Relaxed point defects in GaSb (F-43m)

Each is one defect in a periodic cell, named by the atoms that it adds and removes. Nearby atoms may have rearranged, and its site needn't be the most stable one. Unless it was free, the lattice is the bulk crystal's, which may come from another functional.

Sn in place of one Sb atom (Ga64Sb63Sn, charge -1), relaxed in r2SCAN:
128
Lattice="-12.2629 0 12.2629 0 12.2629 12.2629 -12.2629 12.2629 0" pbc="T T T"
Ga -6.123 3.063 3.065
Ga -9.199 6.14 3.065
Ga -12.263 9.215 3.071
Ga -15.31 12.261 3.07
Sb -4.593 4.604 4.601
Sb -7.662 7.673 4.601
Sb -10.713 10.739 4.595
Sb -13.795 13.816 4.599
Ga -9.198 3.063 6.14
Ga -12.267 6.131 6.137
Ga -6.134 6.131 6.129
Ga -9.209 9.199 6.128
Ga -18.392 12.256 6.134
Ga -12.264 12.262 6.115
Ga -15.331 15.32 6.13
Sb -7.661 4.604 7.669
Sb -10.727 7.666 7.664
Sb -4.598 7.666 7.664
Sb -13.791 10.732 7.661
Sb -7.66 10.728 7.656
Sb -16.862 13.797 7.665
Sb -10.731 13.798 7.654
Sb -13.799 16.865 7.657
Ga -12.26 3.064 9.22
Ga -15.326 6.127 9.199
Ga -9.208 6.129 9.196
Ga -12.267 9.19 9.196
Ga -6.132 9.2 9.199
Ga -21.456 12.261 9.217
Ga -15.331 12.255 9.194
Ga -9.198 12.263 9.187
Ga -18.396 15.32 9.195
Ga -12.262 15.328 9.189
Ga -15.326 18.394 9.198
Sb -10.707 4.595 10.736
Sb -13.789 7.656 10.736
Sb -7.66 7.658 10.725
Sb -16.865 10.732 10.734
Sb -10.728 10.728 10.726
Sb -4.59 10.729 10.726
Sb -19.928 13.816 10.732
Sb -13.798 13.797 10.727
Sb -7.661 13.793 10.727
Sb -16.867 16.866 10.725
Sb -10.731 16.866 10.727
Sb -13.798 19.936 10.727
Ga -15.306 3.065 12.264
Ga -18.389 6.131 12.259
Ga -12.26 6.109 12.265
Ga -21.455 9.215 12.262
Ga -15.329 9.19 12.258
Ga -9.196 9.189 12.262
Ga -24.487 12.293 12.302
Ga -18.41 12.261 12.26
Ga -12.265 12.259 12.26
Ga -6.122 12.262 12.263
Ga -21.487 15.293 12.296
Ga -15.335 15.328 12.263
Ga -9.194 15.329 12.259
Ga -18.392 18.394 12.272
Ga -12.262 18.402 12.263
Ga -15.326 21.462 12.273
Sb -13.789 4.595 13.818
Sb -16.862 7.666 13.798
Sb -10.729 7.658 13.794
Sb -19.93 10.739 13.813
Sb -13.799 10.728 13.797
Sb -7.66 10.728 13.794
Sn -22.993 13.805 13.795
Sb -16.869 13.796 13.792
Sb -10.729 13.797 13.796
Sb -4.587 13.796 13.797
Sb -19.927 16.861 13.775
Sb -13.798 16.865 13.795
Sb -7.662 16.865 13.797
Sb -16.86 19.93 13.795
Sb -10.73 19.94 13.796
Sb -13.792 22.998 13.782
Ga -15.329 6.129 15.317
Ga -18.398 9.199 15.317
Ga -12.263 9.188 15.329
Ga -21.496 12.297 15.292
Ga -15.338 12.262 15.328
Ga -9.195 12.257 15.331
Ga -24.495 15.291 15.3
Ga -18.413 15.325 15.327
Ga -12.267 15.329 15.332
Ga -21.463 18.371 15.324
Ga -15.334 18.393 15.333
Ga -18.395 21.452 15.333
Sb -13.8 7.658 16.865
Sb -16.869 10.727 16.865
Sb -10.732 10.727 16.865
Sb -19.931 13.777 16.856
Sb -13.799 13.793 16.864
Sb -7.662 13.797 16.864
Sb -23.014 16.86 16.858
Sb -16.867 16.853 16.857
Sb -10.729 16.865 16.864
Sb -19.934 19.916 16.855
Sb -13.791 19.929 16.858
Sb -16.859 22.994 16.857
Ga -15.326 9.2 18.394
Ga -18.395 12.274 18.393
Ga -12.263 12.262 18.403
Ga -21.46 15.327 18.372
Ga -15.332 15.329 18.397
Ga -24.515 18.394 18.395
Ga -18.395 18.389 18.393
Ga -21.455 21.452 18.394
Ga -15.328 21.456 18.394
Sb -13.799 10.729 19.936
Sb -16.86 13.793 19.928
Sb -10.728 13.795 19.938
Sb -19.931 16.854 19.92
Sb -13.79 16.853 19.934
Sb -22.993 19.929 19.928
Sb -16.861 19.925 19.928
Sb -19.931 22.995 19.931
Ga -15.325 12.275 21.464
Ga -18.392 15.329 21.456
Ga -21.455 18.393 21.454
Ga -24.515 21.461 21.462
Ga -18.394 21.456 21.46
Sb -13.787 13.777 23.001
Sb -16.856 16.854 22.997
Sb -19.931 19.929 22.997
Sb -23.007 22.998 22.997

One interstitial H atom (Ga27HSb27, charge +1), loosely relaxed in r2SCAN:
55
Lattice="9.1972 0 -9.1972 0 9.1972 -9.1972 9.1972 9.1972 0" pbc="T T T"
Sb 10.988 10.493 -17.082
Sb 13.815 13.793 -16.843
Sb 16.859 16.846 -16.847
H 10.161 11.652 -16.009
Ga 12.296 15.356 -15.332
Sb 10.749 7.646 -13.792
Sb 7.675 10.705 -13.773
Sb 13.831 10.742 -13.79
Sb 16.883 13.799 -13.797
Sb 13.825 16.873 -13.787
Sb 10.807 13.869 -13.713
Ga 6.164 6.137 -12.264
Ga 3.09 9.208 -12.266
Ga 6.172 12.275 -12.269
Ga 9.256 9.197 -12.248
Ga 12.302 12.245 -12.231
Ga 9.202 15.366 -12.219
Sb 4.672 10.72 -10.766
Sb 16.861 10.744 -10.751
Sb 10.748 4.586 -10.739
Sb 7.703 7.667 -10.741
Sb 13.809 7.656 -10.732
Sb 10.756 10.738 -10.713
Sb 7.684 13.801 -10.717
Sb 13.825 13.815 -10.728
Sb 10.767 16.881 -10.713
Ga 3.18 12.288 -9.279
Ga 3.085 6.125 -9.187
Ga 9.253 6.149 -9.209
Ga 6.181 9.193 -9.201
Ga 12.286 9.187 -9.199
Ga 15.327 12.245 -9.2
Ga 9.219 12.269 -9.189
Ga 6.134 15.319 -9.194
Sb 7.654 4.641 -7.716
Sb 4.651 7.646 -7.679
Sb 10.752 7.677 -7.657
Sb 7.693 10.733 -7.665
Sb 13.801 10.732 -7.666
Sb 10.753 13.797 -7.662
Ga 6.137 0.007 -6.144
Ga 3.085 3.067 -6.128
Ga 0.023 6.122 -6.136
Ga 6.154 6.134 -6.117
Ga 3.168 9.117 -6.07
Ga 9.219 9.203 -6.126
Ga 6.167 12.259 -6.135
Ga 8.987 3.362 -5.866
Sb 4.624 4.594 -4.602
Sb 7.689 7.67 -4.598
Sb 10.753 10.732 -4.601
Ga 0.022 3.059 -3.079
Ga 3.091 6.116 -3.064
Ga 6.143 9.178 -3.066
Ga 9.127 9.156 -0.039

One interstitial H atom (Ga27HSb27, charge -1), loosely relaxed in r2SCAN:
55
Lattice="9.1972 0 -9.1972 0 9.1972 -9.1972 9.1972 9.1972 0" pbc="T T T"
Ga 9.184 9.195 -18.339
Ga 15.255 15.25 -18.309
Sb 13.579 13.62 -17.075
Sb 16.82 16.837 -16.863
Sb 10.68 10.691 -16.745
Ga 15.24 12.372 -15.416
Ga 12.349 15.257 -15.399
Ga 9.189 6.158 -15.314
Ga 6.154 9.196 -15.306
Ga 12.294 9.208 -15.27
Ga 9.22 12.301 -15.254
Sb 10.746 7.67 -13.771
Sb 7.687 10.747 -13.77
Sb 13.833 10.778 -13.784
Sb 16.823 13.815 -13.832
Sb 10.771 13.851 -13.767
Sb 13.793 16.845 -13.832
Ga 9.187 3.16 -12.273
Ga 6.144 6.16 -12.273
Ga 3.12 9.203 -12.27
Ga 12.312 6.183 -12.234
Ga 9.226 9.213 -12.233
Ga 15.361 9.258 -12.218
Ga 6.202 12.302 -12.237
Ga 12.286 12.285 -12.243
Ga 9.244 15.377 -12.215
Sb 4.712 10.698 -10.77
Sb 10.716 4.7 -10.74
Sb 7.686 7.672 -10.713
Sb 13.848 7.695 -10.689
Sb 10.757 10.753 -10.702
Sb 16.907 10.785 -10.698
Sb 7.694 13.85 -10.688
Sb 13.822 13.828 -10.709
Sb 10.77 16.913 -10.69
Ga 6.159 3.096 -9.169
Ga 3.093 6.157 -9.17
Ga 6.189 9.211 -9.163
Ga 12.29 9.212 -9.168
Ga 9.218 12.284 -9.172
Ga 9.223 6.185 -9.148
Sb 7.697 4.629 -7.625
Sb 4.631 7.694 -7.631
Sb 10.767 7.696 -7.609
Sb 7.676 10.78 -7.623
Sb 13.824 10.759 -7.637
Sb 10.752 13.827 -7.636
Ga 3.096 3.095 -6.104
Ga 6.177 6.173 -6.086
Ga 9.238 9.259 -6.094
Sb 4.638 4.629 -4.565
Sb 7.705 7.721 -4.554
Sb 10.762 10.787 -4.553
H 1.627 1.526 -1.439
Ga 2.54 2.513 -0.517

One interstitial H atom (Ga27HSb27, atomic moments summing to 0.5 μB), loosely relaxed in r2SCAN:
55
Lattice="9.1972 0 -9.1972 0 9.1972 -9.1972 9.1972 9.1972 0" pbc="T T T"
Ga 15.36 15.348 -18.38
Sb 11.151 10.377 -17.24
Sb 13.83 13.823 -16.841
Sb 16.883 16.889 -16.845
H 9.956 11.404 -16.075
Ga 6.154 9.223 -15.309
Ga 12.289 15.352 -15.314
Sb 10.746 7.684 -13.787
Sb 13.827 10.746 -13.785
Sb 10.772 13.822 -13.776
Sb 16.885 13.811 -13.791
Sb 13.82 16.883 -13.782
Sb 7.655 10.749 -13.742
Ga 6.158 6.146 -12.254
Ga 12.283 6.151 -12.253
Ga 9.213 15.311 -12.271
Ga 3.08 9.203 -12.244
Ga 9.223 9.219 -12.245
Ga 6.14 12.258 -12.246
Ga 12.29 12.277 -12.249
Sb 10.738 16.822 -10.766
Sb 10.736 4.624 -10.731
Sb 7.687 7.683 -10.721
Sb 13.818 7.682 -10.717
Sb 4.634 10.738 -10.736
Sb 10.754 10.753 -10.718
Sb 16.882 10.75 -10.725
Sb 7.676 13.804 -10.726
Sb 13.823 13.813 -10.721
Ga 6.156 3.083 -9.182
Ga 3.086 6.144 -9.187
Ga 9.222 6.156 -9.182
Ga 6.146 9.202 -9.182
Ga 12.288 9.218 -9.185
Ga 9.214 12.28 -9.188
Sb 7.682 4.629 -7.663
Sb 10.757 7.685 -7.653
Sb 7.687 10.738 -7.662
Sb 13.82 10.752 -7.652
Sb 10.752 13.807 -7.655
Sb 4.664 7.626 -7.647
Ga 3.091 3.085 -6.115
Ga 0.025 6.143 -6.128
Ga 6.169 6.117 -6.119
Ga 3.176 9.129 -6.086
Ga 9.217 9.209 -6.119
Ga 6.163 12.267 -6.128
Ga 9.078 3.193 -5.976
Sb 4.624 4.613 -4.58
Sb 7.687 7.671 -4.592
Sb 10.756 10.739 -4.592
Ga 0.026 3.071 -3.066
Ga 6.158 9.202 -3.056
Ga 3.165 3.141 -0.067
Ga 9.186 9.137 -0.072

One Ga vacancy (Ga31Sb32), relaxed in r2SCAN+rVV10:
63
Lattice="0 12.207 0 -12.207 0 0 0 0 12.207" pbc="T T T"
Ga -6.104 0 0
Ga -6.104 6.104 0
Ga 0 6.104 0
Ga -9.225 2.982 0.053
Ga -2.982 9.225 0.053
Sb -10.87 1.337 1.337
Sb -1.337 10.87 1.337
Sb -4.552 1.519 1.519
Sb -7.646 4.561 1.52
Sb -1.519 4.552 1.519
Sb -4.561 7.646 1.52
Sb -10.689 7.655 1.519
Sb -7.655 10.689 1.519
Ga -9.225 0.053 2.982
Ga -12.154 2.982 2.982
Ga -6.101 3.04 3.04
Ga -9.167 6.106 3.04
Ga -3.04 6.101 3.04
Ga -6.106 9.167 3.04
Ga -0.053 9.225 2.982
Ga -2.982 12.154 2.982
Sb -7.646 1.52 4.561
Sb -1.519 1.519 4.552
Sb -10.687 4.561 4.561
Sb -4.574 4.574 4.574
Sb -7.633 7.633 4.574
Sb -1.52 7.646 4.561
Sb -10.689 10.689 4.552
Sb -4.561 10.687 4.561
Ga -6.104 0 6.104
Ga 0 0 6.104
Ga -9.167 3.04 6.106
Ga -3.04 3.04 6.101
Ga -6.104 6.104 6.104
Ga 0 6.104 6.104
Ga -9.167 9.167 6.101
Ga -3.04 9.167 6.106
Sb -4.561 1.52 7.646
Sb -7.633 4.574 7.633
Sb -1.52 4.561 7.646
Sb -10.687 7.646 7.646
Sb -4.574 7.633 7.633
Sb -7.646 10.687 7.646
Sb -10.689 1.519 7.655
Sb -1.519 10.689 7.655
Ga -2.982 0.053 9.225
Ga -6.106 3.04 9.167
Ga -0.053 2.982 9.225
Ga -9.167 6.101 9.167
Ga -3.04 6.106 9.167
Ga -12.154 9.225 9.225
Ga -6.101 9.167 9.167
Ga -9.225 12.154 9.225
Sb -7.655 1.519 10.689
Sb -10.689 4.552 10.689
Sb -4.561 4.561 10.687
Sb -7.646 7.646 10.687
Sb -1.519 7.655 10.689
Sb -4.552 10.689 10.689
Sb -1.337 1.337 10.87
Sb -10.87 10.87 10.87
Ga -2.982 2.982 12.154
Ga -9.225 9.225 12.154
